Relaxed crystal structures

BaIrAl (P4/nmm), relaxed in r2SCAN+rVV10:
{"group": "P4/nmm", "origin": 2, "cell": {"a": 4.178, "c": 8.531}, "sites": [["Ba", "2c", 0.25, 0.25, 0.6708], ["Al", "2a", 0.75, 0.25, 0], ["Ir", "2c", 0.25, 0.25, 0.1629]]}

BaPtAl (P4/nmm), relaxed in r2SCAN+rVV10:
{"group": "P4/nmm", "origin": 2, "cell": {"a": 4.27, "c": 8.624}, "sites": [["Ba", "2c", 0.25, 0.25, 0.6728], ["Al", "2a", 0.75, 0.25, 0], ["Pt", "2c", 0.25, 0.25, 0.1572]]}

KPtAl (P4/nmm), relaxed in r2SCAN+rVV10:
{"group": "P4/nmm", "origin": 2, "cell": {"a": 4.291, "c": 7.915}, "sites": [["K", "2c", 0.25, 0.25, 0.6399], ["Al", "2a", 0.75, 0.25, 0], ["Pt", "2c", 0.25, 0.25, 0.159]]}

BaPdAl (P4/nmm), relaxed in r2SCAN+rVV10:
{"group": "P4/nmm", "origin": 2, "cell": {"a": 4.273, "c": 8.97}, "sites": [["Ba", "2c", 0.25, 0.25, 0.6813], ["Al", "2a", 0.75, 0.25, 0], ["Pd", "2c", 0.25, 0.25, 0.1528]]}

SrPtAl (P4/nmm), relaxed in r2SCAN+rVV10:
{"group": "P4/nmm", "origin": 2, "cell": {"a": 4.301, "c": 7.491}, "sites": [["Sr", "2c", 0.25, 0.25, 0.6555], ["Al", "2a", 0.75, 0.25, 0], ["Pt", "2c", 0.25, 0.25, 0.181]]}
